Relaxed structures from a DFT study of these cases:
- the reaction Hf* + pyridine(g) → Hf(py)* (py = pyridine) at a top Hf atom (originally bonded to already come out onto the surface, 6.3 Å from its site, and has 6 F) on fluorinated monoclinic HfO2(-111), with 18.3 F per nm²
- the reaction Hf(py)* + 4 F* → Hf vacancy + HfF4(py)(g) (py = pyridine) at a top Hf atom (originally bonded to already come out onto the surface, 6.3 Å from its site, and has 6 F) on fluorinated monoclinic HfO2(-111), with 18.3 F per nm²
- the reaction Hf* + 4 F* → Hf vacancy + HfF4(g) at a top Hf atom (originally bonded to already come out onto the surface, 6.3 Å from its site, and has 6 F) on fluorinated monoclinic HfO2(-111), with 18.3 F per nm²
- the reaction Hf* + 4 F* + pyridine(g) → Hf vacancy + HfF4(py)(g) (py = pyridine) at a top Hf atom (originally bonded to already come out onto the surface, 6.3 Å from its site, and has 6 F) on fluorinated monoclinic HfO2(-111), with 18.3 F per nm²
- a top Hf atom (originally bonded to already come out onto the surface, 6.3 Å from its site, and has 6 F) carrying 1 py (py = pyridine) on fluorinated monoclinic HfO2(-111), with 18.3 F per nm²

They can include metastable forms and reference structures, such as a clean host or a free molecule. Learned potentials proposed many of the starting structures, and made any amorphous part.

A slab (C5F48H5Hf36NO48), relaxed in r2SCAN+rVV10 with the first 48 atoms held:
143
Lattice="11.8704 0 0 -4.9449 11.0328 0 0 0 30" pbc="T T F"
F 9.338 1.95 6.002
F 3.736 5.632 6
F -1.868 9.308 6
F 6.496 1.331 6.55
F 0.893 5.012 6.549
F 7.156 8.689 6.55
F 2.478 2.904 6.79
F 8.741 6.584 6.793
F 3.136 10.257 6.793
F -0.059 2.375 6.91
F 6.208 6.051 6.912
F 0.603 9.726 6.913
F 7.902 3.656 7.112
F 2.297 7.333 7.113
F -3.308 11.009 7.113
F 10.588 0.273 7.436
F 4.982 3.952 7.436
F -0.624 7.63 7.437
O 4.238 0.622 7.831
Hf 9.644 2.478 7.787
O -1.368 4.301 7.831
Hf 4.039 6.155 7.787
O 4.898 7.978 7.832
Hf -1.566 9.832 7.787
Hf 6.326 0.195 8.047
Hf 0.721 3.875 8.045
Hf 6.986 7.552 8.046
Hf 3.796 2.488 8.232
Hf -1.809 6.166 8.234
Hf 4.457 9.844 8.233
F 8.348 0.873 8.5
F 2.743 4.551 8.499
F -2.862 8.229 8.502
Hf 0.484 0.349 8.714
Hf 6.749 4.027 8.713
Hf 1.143 7.705 8.713
F 1.806 2.053 8.871
O 5.873 2.157 8.941
F 8.072 5.729 8.873
O 0.267 5.835 8.941
F 2.467 9.407 8.875
O 6.533 9.512 8.942
O -0.677 2.062 9.205
O 5.588 5.74 9.205
O -0.017 9.419 9.206
O 8.494 3.226 9.455
O 2.889 6.904 9.455
O -2.716 10.583 9.456
O 3.791 2.929 10.181
O -1.793 6.535 10.178
O 4.479 10.291 10.156
O 6.565 0.212 10.465
O 0.982 3.851 10.517
O 7.291 7.569 10.472
O 0.225 0.235 10.785
O 6.47 3.95 10.815
O 0.872 7.61 10.822
Hf 5.444 2 11.12
Hf -0.07 5.623 11.104
Hf 6.165 9.321 11.085
O 4.871 7.779 11.158
O 4.179 0.422 11.28
Hf -0.337 2.234 11.307
Hf 5.976 6.009 11.284
Hf 0.367 9.68 11.32
O 9.559 1.694 11.481
Hf 8.508 3.502 11.508
O -1.358 4.045 11.465
Hf 2.935 7.158 11.505
Hf -2.687 10.824 11.513
O 4.049 5.369 11.552
O -1.576 9.047 11.56
Hf 8.315 0.122 11.657
Hf -2.845 7.468 11.698
Hf 2.761 3.806 11.776
O 1.739 1.879 12.037
O 8.037 5.551 11.984
O 2.415 9.247 11.967
O 7.187 1.935 12.292
O 1.68 5.592 12.334
O -3.973 9.276 12.361
O -1.142 6.534 12.604
O 5.092 10.186 12.603
O 4.405 2.835 12.708
O -0.429 1.444 13.299
O 6.048 6.406 13.32
O 0.508 10.099 13.373
O 3.417 7.545 13.498
O 8.583 3.686 13.635
O -2.372 10.983 13.664
O 8.085 0.099 13.841
O -3.162 7.275 13.828
O 2.265 3.581 13.933
F 0.882 7.481 13.928
Hf 1.408 1.671 14.087
Hf 7.704 5.483 14.104
Hf 2.262 9.164 14.078
F 6.241 3.846 14.25
F -0.021 4.929 14.251
Hf 5.294 10.988 14.421
Hf 7.682 2.096 14.469
F 6.305 8.783 14.542
Hf -1.127 6.762 14.567
F 5.62 1.425 14.679
Hf -3.378 9.173 14.665
Hf 4.278 3.361 14.758
O 3.951 5.318 14.785
Hf 1.878 5.617 14.783
O -1.339 8.723 14.85
F -4.513 10.91 14.932
Hf 4.87 7.148 14.981
Hf -0.619 10.664 15.121
O 9.524 1.663 15.233
F 4.059 9.331 15.202
F 3.187 1.667 15.348
F 9.371 5.526 15.437
F 0.337 2.254 15.742
F 6.581 5.987 15.695
F 2.662 7.299 15.744
F 1.182 9.625 15.721
F 0.25 6.499 16.033
F -2.462 10.433 16.11
F 7.456 2.791 16.244
F 1.954 4.523 16.349
F 8.124 8.228 16.28
F 5.618 10.9 16.517
F 4.785 3.323 16.588
F 5.008 7.536 16.836
F 4.765 0.228 16.879
Hf 10.454 1.951 17.072
F -1.262 3.815 17.362
H 1.324 3.099 17.933
N 0.37 1.289 18.279
C 1.45 2.098 18.326
F 9.222 1.478 18.413
H 6.511 10.449 18.688
C 0.472 0.033 18.754
C 2.67 1.664 18.802
H 3.522 2.329 18.766
C 2.781 0.359 19.264
C -3.285 10.574 19.259
H -3.242 9.55 19.606
H -1.208 11.015 19.604

A slab (C5F48H5Hf36NO48), relaxed in r2SCAN+rVV10 with the first 48 atoms held:
143
Lattice="11.8704 0 0 -4.9449 11.0328 0 0 0 30" pbc="T T F"
F 9.338 1.95 6.002
F 3.736 5.632 6
F -1.868 9.308 6
F 6.496 1.331 6.55
F 0.893 5.012 6.549
F 7.156 8.689 6.55
F 2.478 2.904 6.79
F 8.741 6.584 6.793
F 3.136 10.257 6.793
F -0.059 2.375 6.91
F 6.208 6.051 6.912
F 0.603 9.726 6.913
F 7.902 3.656 7.112
F 2.297 7.333 7.113
F -3.308 11.009 7.113
F 10.588 0.273 7.436
F 4.982 3.952 7.436
F -0.624 7.63 7.437
O 4.238 0.622 7.831
Hf 9.644 2.478 7.787
O -1.368 4.301 7.831
Hf 4.039 6.155 7.787
O 4.898 7.978 7.832
Hf -1.566 9.832 7.787
Hf 6.326 0.195 8.047
Hf 0.721 3.875 8.045
Hf 6.986 7.552 8.046
Hf 3.796 2.488 8.232
Hf -1.809 6.166 8.234
Hf 4.457 9.844 8.233
F 8.348 0.873 8.5
F 2.743 4.551 8.499
F -2.862 8.229 8.502
Hf 0.484 0.349 8.714
Hf 6.749 4.027 8.713
Hf 1.143 7.705 8.713
F 1.806 2.053 8.871
O 5.873 2.157 8.941
F 8.072 5.729 8.873
O 0.267 5.835 8.941
F 2.467 9.407 8.875
O 6.533 9.512 8.942
O -0.677 2.062 9.205
O 5.588 5.74 9.205
O -0.017 9.419 9.206
O 8.494 3.226 9.455
O 2.889 6.904 9.455
O -2.716 10.583 9.456
O 3.791 2.929 10.182
O -1.793 6.535 10.178
O 4.479 10.292 10.156
O 6.566 0.211 10.466
O 0.982 3.851 10.516
O 7.291 7.569 10.471
O 0.225 0.235 10.785
O 6.47 3.95 10.815
O 0.873 7.61 10.822
Hf 5.445 2 11.12
Hf -0.07 5.623 11.104
Hf 6.165 9.321 11.085
O 4.871 7.779 11.159
O 4.18 0.422 11.281
Hf -0.337 2.235 11.305
Hf 5.976 6.009 11.284
Hf 0.368 9.68 11.32
O 9.559 1.694 11.481
Hf 8.507 3.501 11.508
O -1.359 4.045 11.465
Hf 2.935 7.159 11.504
Hf -2.687 10.823 11.511
O 4.049 5.369 11.551
O -1.576 9.047 11.559
Hf 8.315 0.122 11.658
Hf -2.845 7.468 11.698
Hf 2.762 3.807 11.776
O 1.739 1.879 12.036
O 8.037 5.551 11.983
O 2.416 9.247 11.968
O 7.187 1.934 12.293
O 1.68 5.592 12.333
O -3.973 9.276 12.36
O -1.142 6.534 12.604
O 5.092 10.186 12.603
O 4.406 2.835 12.709
O -0.429 1.444 13.299
O 6.047 6.405 13.321
O 0.509 10.099 13.373
O 3.416 7.542 13.499
O 8.581 3.686 13.635
O -2.372 10.982 13.663
O 8.086 0.1 13.843
O -3.162 7.275 13.827
O 2.266 3.582 13.933
F 0.881 7.481 13.928
Hf 1.41 1.67 14.084
Hf 7.704 5.484 14.104
Hf 2.262 9.163 14.08
F 6.241 3.845 14.256
F -0.02 4.93 14.251
Hf 5.294 10.992 14.42
Hf 7.682 2.096 14.472
F 6.308 8.782 14.542
Hf -1.127 6.762 14.567
F 5.62 1.424 14.683
Hf -3.38 9.173 14.666
Hf 4.277 3.361 14.76
O 3.951 5.319 14.789
Hf 1.878 5.619 14.783
O -1.339 8.723 14.849
F -4.512 10.912 14.932
Hf 4.87 7.15 14.981
Hf -0.621 10.663 15.119
O 9.526 1.667 15.236
F 4.062 9.329 15.199
F 3.186 1.666 15.347
F 9.371 5.526 15.436
F 0.341 2.26 15.739
F 6.582 5.988 15.695
F 2.661 7.303 15.745
F 1.184 9.632 15.722
F 0.25 6.5 16.033
F -2.466 10.432 16.109
F 7.453 2.782 16.25
F 1.953 4.525 16.35
F 8.125 8.226 16.281
F 5.616 10.901 16.514
F 4.779 3.319 16.591
F 5.011 7.538 16.836
F 4.75 0.222 16.882
Hf 10.47 1.956 17.069
F -1.256 3.821 17.353
H 1.363 3.084 17.914
N 0.392 1.283 18.262
C 1.479 2.083 18.31
F 9.275 1.481 18.442
C 0.482 0.028 18.74
H 6.515 10.452 18.674
C 2.693 1.639 18.793
H 3.551 2.297 18.758
C 2.791 0.335 19.259
C -3.282 10.56 19.251
H -3.25 9.536 19.599
H -1.202 10.984 19.604

A slab (C5F48H5Hf36NO48), relaxed in r2SCAN+rVV10 with the first 48 atoms held:
143
Lattice="11.8704 0 0 -4.9449 11.0328 0 0 0 30" pbc="T T F"
F 9.338 1.95 6.002
F 3.736 5.632 6
F -1.868 9.308 6
F 6.496 1.331 6.55
F 0.893 5.012 6.549
F 7.156 8.689 6.55
F 2.478 2.904 6.79
F 8.741 6.584 6.793
F 3.136 10.257 6.793
F -0.059 2.375 6.91
F 6.208 6.051 6.912
F 0.603 9.726 6.913
F 7.902 3.656 7.112
F 2.297 7.333 7.113
F -3.308 11.009 7.113
F 10.588 0.273 7.436
F 4.982 3.952 7.436
F -0.624 7.63 7.437
O 4.238 0.622 7.831
Hf 9.644 2.478 7.787
O -1.368 4.301 7.831
Hf 4.039 6.155 7.787
O 4.898 7.978 7.832
Hf -1.566 9.832 7.787
Hf 6.326 0.195 8.047
Hf 0.721 3.875 8.045
Hf 6.986 7.552 8.046
Hf 3.796 2.488 8.232
Hf -1.809 6.166 8.234
Hf 4.457 9.844 8.233
F 8.348 0.873 8.5
F 2.743 4.551 8.499
F -2.862 8.229 8.502
Hf 0.484 0.349 8.714
Hf 6.749 4.027 8.713
Hf 1.143 7.705 8.713
F 1.806 2.053 8.871
O 5.873 2.157 8.941
F 8.072 5.729 8.873
O 0.267 5.835 8.941
F 2.467 9.407 8.875
O 6.533 9.512 8.942
O -0.677 2.062 9.205
O 5.588 5.74 9.205
O -0.017 9.419 9.206
O 8.494 3.226 9.455
O 2.889 6.904 9.455
O -2.716 10.583 9.456
O 3.81 2.938 10.179
O -1.786 6.56 10.174
O 4.47 10.27 10.169
O 6.585 0.212 10.467
O 1.005 3.878 10.534
O 7.279 7.562 10.467
O 0.22 0.238 10.809
O 6.477 3.94 10.821
O 0.875 7.605 10.823
Hf 5.464 1.992 11.113
Hf -0.072 5.639 11.112
Hf 6.167 9.329 11.09
O 4.875 7.785 11.209
O 4.194 0.415 11.259
Hf -0.297 2.288 11.309
Hf 5.977 6.001 11.289
Hf 0.362 9.678 11.302
O -1.385 4.086 11.367
O 9.572 1.691 11.476
Hf 8.527 3.487 11.504
O 4.047 5.371 11.548
Hf 2.938 7.156 11.521
O -1.58 9.033 11.549
Hf -2.678 10.822 11.501
Hf 8.336 0.123 11.675
Hf -2.851 7.458 11.696
Hf 2.773 3.797 11.776
O 1.828 1.837 11.968
O 8.028 5.54 11.998
O 2.387 9.244 11.98
O 7.197 1.903 12.322
O 1.684 5.596 12.369
O -3.989 9.236 12.36
O -1.159 6.536 12.623
O 5.13 10.256 12.64
O 4.431 2.822 12.706
O -0.354 2.051 13.279
O 6.013 6.334 13.345
O 0.426 10.049 13.377
O 3.427 7.602 13.539
O -2.388 10.949 13.632
O 8.609 3.655 13.653
O -3.201 7.261 13.837
O 8.017 0.011 13.875
O 2.269 3.549 13.925
Hf 1.376 1.692 14.037
F 0.837 7.437 13.978
Hf 7.693 5.447 14.111
Hf 2.141 9.128 14.085
F 6.268 3.785 14.269
F -0.092 4.907 14.255
F -4.737 10.899 14.428
Hf 7.729 2.057 14.485
Hf -1.178 6.765 14.589
F 6.121 8.715 14.572
Hf -3.48 9.182 14.607
Hf 5.058 10.668 14.591
F 5.655 1.369 14.729
Hf 4.302 3.293 14.745
O 3.895 5.232 14.775
Hf 1.799 5.508 14.816
O -1.444 8.727 14.92
Hf 4.801 7.012 15.017
Hf -0.727 10.647 15.106
O 9.557 1.478 15.27
F 3.216 1.633 15.312
F 3.828 9.288 15.447
F 9.336 5.524 15.466
F 6.551 5.908 15.711
F 1.09 9.614 15.736
F 0.451 2.032 15.843
F 2.625 7.131 15.786
F -2.731 10.532 16.008
F 0.177 6.445 16.063
F 7.964 8.268 16.229
F 7.523 2.758 16.253
F 1.86 4.401 16.366
F 5.845 10.738 16.524
F 4.812 3.294 16.58
F 4.549 0.095 16.921
F 4.976 7.466 16.855
Hf 10.569 1.804 17.074
F -1.242 3.673 17.34
H 1.383 3.003 18.035
N 0.431 1.194 18.388
F 9.322 1.253 18.378
C 1.506 2.008 18.442
H 6.574 10.356 18.801
C 2.721 1.584 18.941
H 3.57 2.254 18.915
C -4.413 10.977 18.873
C 2.832 0.283 19.412
C -3.23 10.492 19.396
H -3.187 9.472 19.751
H -1.161 10.946 19.768

A slab (C5F48H5Hf36NO48), relaxed in r2SCAN+rVV10 with the first 48 atoms held:
143
Lattice="11.8704 0 0 -4.9449 11.0328 0 0 0 30" pbc="T T F"
F 9.338 1.95 6.002
F 3.736 5.632 6
F -1.868 9.308 6
F 6.496 1.331 6.55
F 0.893 5.012 6.549
F 7.156 8.689 6.55
F 2.478 2.904 6.79
F 8.741 6.584 6.793
F 3.136 10.257 6.793
F -0.059 2.375 6.91
F 6.208 6.051 6.912
F 0.603 9.726 6.913
F 7.902 3.656 7.112
F 2.297 7.333 7.113
F -3.308 11.009 7.113
F 10.588 0.273 7.436
F 4.982 3.952 7.436
F -0.624 7.63 7.437
O 4.238 0.622 7.831
Hf 9.644 2.478 7.787
O -1.368 4.301 7.831
Hf 4.039 6.155 7.787
O 4.898 7.978 7.832
Hf -1.566 9.832 7.787
Hf 6.326 0.195 8.047
Hf 0.721 3.875 8.045
Hf 6.986 7.552 8.046
Hf 3.796 2.488 8.232
Hf -1.809 6.166 8.234
Hf 4.457 9.844 8.233
F 8.348 0.873 8.5
F 2.743 4.551 8.499
F -2.862 8.229 8.502
Hf 0.484 0.349 8.714
Hf 6.749 4.027 8.713
Hf 1.143 7.705 8.713
F 1.806 2.053 8.871
O 5.873 2.157 8.941
F 8.072 5.729 8.873
O 0.267 5.835 8.941
F 2.467 9.407 8.875
O 6.533 9.512 8.942
O -0.677 2.062 9.205
O 5.588 5.74 9.205
O -0.017 9.419 9.206
O 8.494 3.226 9.455
O 2.889 6.904 9.455
O -2.716 10.583 9.456
O 3.791 2.929 10.181
O -1.793 6.535 10.178
O 4.479 10.292 10.156
O 6.565 0.212 10.465
O 0.982 3.851 10.516
O 7.291 7.569 10.471
O 0.225 0.235 10.785
O 6.47 3.95 10.815
O 0.872 7.61 10.822
Hf 5.444 2 11.12
Hf -0.07 5.623 11.104
Hf 6.165 9.321 11.085
O 4.871 7.779 11.157
O 4.179 0.422 11.281
Hf -0.337 2.234 11.307
Hf 5.976 6.009 11.284
Hf 0.367 9.68 11.321
O 9.559 1.694 11.481
Hf 8.508 3.502 11.508
O -1.358 4.045 11.465
Hf 2.935 7.158 11.505
Hf -2.688 10.824 11.513
O 4.049 5.369 11.552
O -1.576 9.047 11.56
Hf 8.315 0.122 11.658
Hf -2.846 7.468 11.698
Hf 2.761 3.806 11.776
O 1.738 1.879 12.038
O 8.037 5.551 11.983
O 2.414 9.247 11.966
O 7.187 1.935 12.293
O 1.68 5.591 12.333
O -3.974 9.276 12.36
O -1.142 6.533 12.604
O 5.092 10.186 12.603
O 4.404 2.834 12.708
O -0.43 1.442 13.3
O 6.049 6.407 13.319
O 0.508 10.1 13.373
O 3.42 7.548 13.496
O 8.584 3.686 13.633
O -2.373 10.983 13.665
O 8.085 0.098 13.841
O -3.162 7.276 13.826
O 2.264 3.58 13.934
F 0.881 7.48 13.928
Hf 1.407 1.671 14.088
Hf 7.704 5.483 14.104
Hf 2.262 9.164 14.079
F 6.24 3.847 14.244
F -0.022 4.928 14.25
Hf 5.294 10.986 14.423
Hf 7.682 2.097 14.467
F 6.304 8.785 14.543
Hf -1.127 6.763 14.566
F 5.623 1.428 14.681
Hf -3.378 9.174 14.664
Hf 4.278 3.361 14.757
O 3.949 5.319 14.784
Hf 1.875 5.614 14.786
O -1.339 8.723 14.851
F -4.513 10.91 14.934
Hf 4.869 7.149 14.979
Hf -0.619 10.664 15.122
O 9.523 1.661 15.233
F 4.058 9.332 15.205
F 3.188 1.666 15.348
F 9.371 5.527 15.436
F 0.335 2.254 15.743
F 6.58 5.988 15.694
F 2.659 7.301 15.741
F 1.18 9.624 15.722
F 0.249 6.496 16.034
F -2.462 10.433 16.112
F 7.462 2.807 16.238
F 8.123 8.228 16.279
F 1.955 4.522 16.352
F 5.62 10.903 16.521
F 4.789 3.324 16.586
F 5.001 7.53 16.835
F 4.767 0.232 16.879
Hf 10.45 1.953 17.072
F -1.263 3.817 17.36
H 1.307 3.116 17.933
N 0.363 1.303 18.289
C 1.438 2.119 18.333
F 9.211 1.482 18.407
H 6.514 10.462 18.712
C 0.471 0.052 18.774
C 2.66 1.695 18.814
H 3.508 2.365 18.775
C 2.778 0.395 19.286
C -3.284 10.604 19.287
H 3.735 0.027 19.632
H -3.235 9.585 19.648

A slab (C5F48H5Hf36NO48), relaxed in r2SCAN+rVV10 with the first 48 atoms held:
143
Lattice="11.8704 0 0 -4.9449 11.0328 0 0 0 30" pbc="T T F"
F 9.338 1.95 6.002
F 3.736 5.632 6
F -1.868 9.308 6
F 6.496 1.331 6.55
F 0.893 5.012 6.549
F 7.156 8.689 6.55
F 2.478 2.904 6.79
F 8.741 6.584 6.793
F 3.136 10.257 6.793
F -0.059 2.375 6.91
F 6.208 6.051 6.912
F 0.603 9.726 6.913
F 7.902 3.656 7.112
F 2.297 7.333 7.113
F -3.308 11.009 7.113
F 10.588 0.273 7.436
F 4.982 3.952 7.436
F -0.624 7.63 7.437
O 4.238 0.622 7.831
Hf 9.644 2.478 7.787
O -1.368 4.301 7.831
Hf 4.039 6.155 7.787
O 4.898 7.978 7.832
Hf -1.566 9.832 7.787
Hf 6.326 0.195 8.047
Hf 0.721 3.875 8.045
Hf 6.986 7.552 8.046
Hf 3.796 2.488 8.232
Hf -1.809 6.166 8.234
Hf 4.457 9.844 8.233
F 8.348 0.873 8.5
F 2.743 4.551 8.499
F -2.862 8.229 8.502
Hf 0.484 0.349 8.714
Hf 6.749 4.027 8.713
Hf 1.143 7.705 8.713
F 1.806 2.053 8.871
O 5.873 2.157 8.941
F 8.072 5.729 8.873
O 0.267 5.835 8.941
F 2.467 9.407 8.875
O 6.533 9.512 8.942
O -0.677 2.062 9.205
O 5.588 5.74 9.205
O -0.017 9.419 9.206
O 8.494 3.226 9.455
O 2.889 6.904 9.455
O -2.716 10.583 9.456
O 3.798 2.9 10.183
O -1.786 6.589 10.178
O 4.476 10.298 10.168
O 6.607 0.185 10.496
O 1.013 3.876 10.521
O 7.265 7.563 10.492
O 0.219 0.271 10.805
O 6.478 3.941 10.818
O 0.88 7.618 10.823
Hf 5.487 1.979 11.112
Hf -0.114 5.653 11.108
Hf 6.156 9.343 11.107
Hf -0.28 2.308 11.241
O 4.858 7.786 11.218
O 4.206 0.413 11.256
O -1.388 4.084 11.26
Hf 5.977 6 11.291
Hf 0.379 9.68 11.327
Hf 8.537 3.497 11.519
Hf 2.937 7.176 11.476
Hf -2.669 10.831 11.512
O 9.662 1.693 11.608
O 4.016 5.373 11.551
O -1.561 9.032 11.571
Hf 8.374 0.104 11.74
Hf -2.858 7.475 11.733
Hf 2.802 3.768 11.781
O 8.026 5.549 11.985
O 2.435 9.213 12.041
O 1.748 1.834 12.071
O 7.235 1.891 12.294
O 1.633 5.61 12.348
O -3.967 9.285 12.315
O 5.095 10.178 12.644
O 4.484 2.845 12.683
O -1.186 6.463 12.676
F -0.189 2.663 13.299
O 5.989 6.332 13.322
O 0.457 10.025 13.387
O 8.695 3.674 13.591
O 3.251 7.344 13.582
O -2.273 10.987 13.603
O 8.034 0.014 13.95
O 2.412 3.693 13.904
O -3.212 7.361 13.856
Hf 7.658 5.392 14.083
F 0.694 7.475 14.055
Hf 1.471 1.685 14.164
Hf 2.141 9.123 14.152
O 0.192 0.135 14.274
Hf 2.08 5.723 14.446
Hf 7.678 2.112 14.455
F 6.232 8.758 14.496
F 5.622 1.351 14.646
O 6.442 3.791 14.551
Hf -1.29 6.89 14.648
Hf -3.535 9.385 14.583
Hf 5.185 10.767 14.646
F 0.049 5.094 14.653
F 9.752 1.689 14.759
Hf 4.496 3.398 14.767
O 4.026 5.337 14.961
O -1.479 8.834 15.005
Hf 4.931 7.122 15.053
Hf -0.695 10.717 15.113
F 3.281 1.737 15.223
F 3.976 9.112 15.25
F 9.267 5.515 15.414
F 0.623 2.657 15.734
F 6.696 6.228 15.706
F 2.315 7.335 15.759
F 1.127 9.745 15.766
F -2.787 10.815 15.929
F 7.665 1.852 16.334
F 7.957 8.563 16.268
F 1.852 4.885 16.378
F -0.523 6.394 16.536
F 5.582 10.636 16.517
F 4.675 3.231 16.663
F 4.483 0.14 16.944
F 10.168 3.53 16.924
F 4.803 7.311 16.926
Hf -0.005 4.339 17.082
H 11.139 1.465 18.04
N 0.943 2.667 18.259
C 0.305 1.485 18.353
H 2.72 3.709 18.509
C 2.24 2.743 18.611
C 0.948 0.34 18.779
F -0.046 5.131 18.786
H -4.542 10.439 18.802
C 2.946 1.635 19.034
C 2.294 0.413 19.111
H 4.001 1.729 19.249
H -2.106 10.556 19.397

A slab (C5F48H5Hf36NO48), relaxed in r2SCAN+rVV10 with the first 48 atoms held:
143
Lattice="11.8704 0 0 -4.9449 11.0328 0 0 0 30" pbc="T T F"
F 9.338 1.95 6.002
F 3.736 5.632 6
F -1.868 9.308 6
F 6.496 1.331 6.55
F 0.893 5.012 6.549
F 7.156 8.689 6.55
F 2.478 2.904 6.79
F 8.741 6.584 6.793
F 3.136 10.257 6.793
F -0.059 2.375 6.91
F 6.208 6.051 6.912
F 0.603 9.726 6.913
F 7.902 3.656 7.112
F 2.297 7.333 7.113
F -3.308 11.009 7.113
F 10.588 0.273 7.436
F 4.982 3.952 7.436
F -0.624 7.63 7.437
O 4.238 0.622 7.831
Hf 9.644 2.478 7.787
O -1.368 4.301 7.831
Hf 4.039 6.155 7.787
O 4.898 7.978 7.832
Hf -1.566 9.832 7.787
Hf 6.326 0.195 8.047
Hf 0.721 3.875 8.045
Hf 6.986 7.552 8.046
Hf 3.796 2.488 8.232
Hf -1.809 6.166 8.234
Hf 4.457 9.844 8.233
F 8.348 0.873 8.5
F 2.743 4.551 8.499
F -2.862 8.229 8.502
Hf 0.484 0.349 8.714
Hf 6.749 4.027 8.713
Hf 1.143 7.705 8.713
F 1.806 2.053 8.871
O 5.873 2.157 8.941
F 8.072 5.729 8.873
O 0.267 5.835 8.941
F 2.467 9.407 8.875
O 6.533 9.512 8.942
O -0.677 2.062 9.205
O 5.588 5.74 9.205
O -0.017 9.419 9.206
O 8.494 3.226 9.455
O 2.889 6.904 9.455
O -2.716 10.583 9.456
O 3.798 2.896 10.189
O -1.781 6.603 10.163
O 4.472 10.296 10.17
O 6.603 0.183 10.509
O 1.015 3.873 10.511
O 7.257 7.556 10.477
O 0.218 0.277 10.795
O 6.48 3.936 10.819
O 0.882 7.619 10.821
Hf 5.487 1.987 11.127
Hf -0.103 5.65 11.107
Hf 6.135 9.338 11.099
Hf -0.268 2.311 11.244
O -1.386 4.086 11.25
O 4.859 7.771 11.23
O 4.204 0.417 11.295
Hf 5.977 5.991 11.287
Hf 0.394 9.672 11.313
Hf 8.544 3.494 11.517
O 4.023 5.355 11.541
Hf 2.933 7.149 11.489
Hf -2.674 10.861 11.491
O 9.673 1.691 11.619
O -1.564 9.058 11.59
Hf -2.853 7.473 11.697
Hf 8.386 0.099 11.764
Hf 2.795 3.763 11.8
O 8.025 5.55 11.981
O 2.464 9.194 12.046
O 1.754 1.84 12.056
O 7.241 1.893 12.299
O 1.634 5.592 12.342
O -3.966 9.301 12.26
O -1.209 6.491 12.626
O 4.478 2.841 12.709
O 5.112 10.161 12.658
F -0.184 2.722 13.312
O 5.981 6.301 13.33
O 0.509 10.033 13.352
O 8.705 3.677 13.588
O 3.262 7.294 13.59
O -2.329 10.982 13.731
O -3.246 7.361 13.843
O 8.063 0.024 13.954
O 2.407 3.709 13.952
F 0.707 7.531 13.978
Hf 7.674 5.382 14.086
Hf 1.42 1.77 14.239
Hf 2.186 9.102 14.155
O 0.21 0.138 14.265
Hf -3.517 9.375 14.427
Hf 7.703 2.117 14.463
F 0.021 5.218 14.524
Hf 2.023 5.725 14.531
O 6.442 3.798 14.56
Hf -1.278 6.893 14.611
F 6.306 8.735 14.582
F 5.658 1.354 14.655
Hf 5.223 10.791 14.687
F 9.771 1.712 14.765
Hf 4.491 3.399 14.808
O -1.51 8.877 14.881
Hf 4.94 7.092 15.018
Hf -0.619 10.719 14.977
O 3.996 5.325 15.077
F 3.307 1.656 15.228
F 4.035 9.09 15.182
F 9.294 5.541 15.406
F 6.76 6.289 15.701
F 2.291 7.49 15.724
F 1.184 9.885 15.745
F 0.821 2.348 15.929
F 7.678 1.87 16.343
F -3.732 9.523 16.302
F 1.649 5.154 16.452
F -0.454 6.847 16.468
F 5.425 10.664 16.565
F 4.752 3.104 16.663
F -0.995 10.763 16.836
F 4.854 7.327 16.896
F -0.941 4.184 17.15
Hf 0.175 5.441 18.052
H -0.397 8.536 18.421
N 1.327 7.396 18.544
C 0.671 8.57 18.596
H 3.143 6.424 18.717
C 2.65 7.388 18.767
C 1.314 9.766 18.851
H 0.744 10.685 18.86
C 3.363 8.544 19.032
C 2.687 9.755 19.065
F 1.3 4.444 19.198
F -1.151 6.149 19.206
H 4.432 8.489 19.177
H 3.223 10.678 19.248
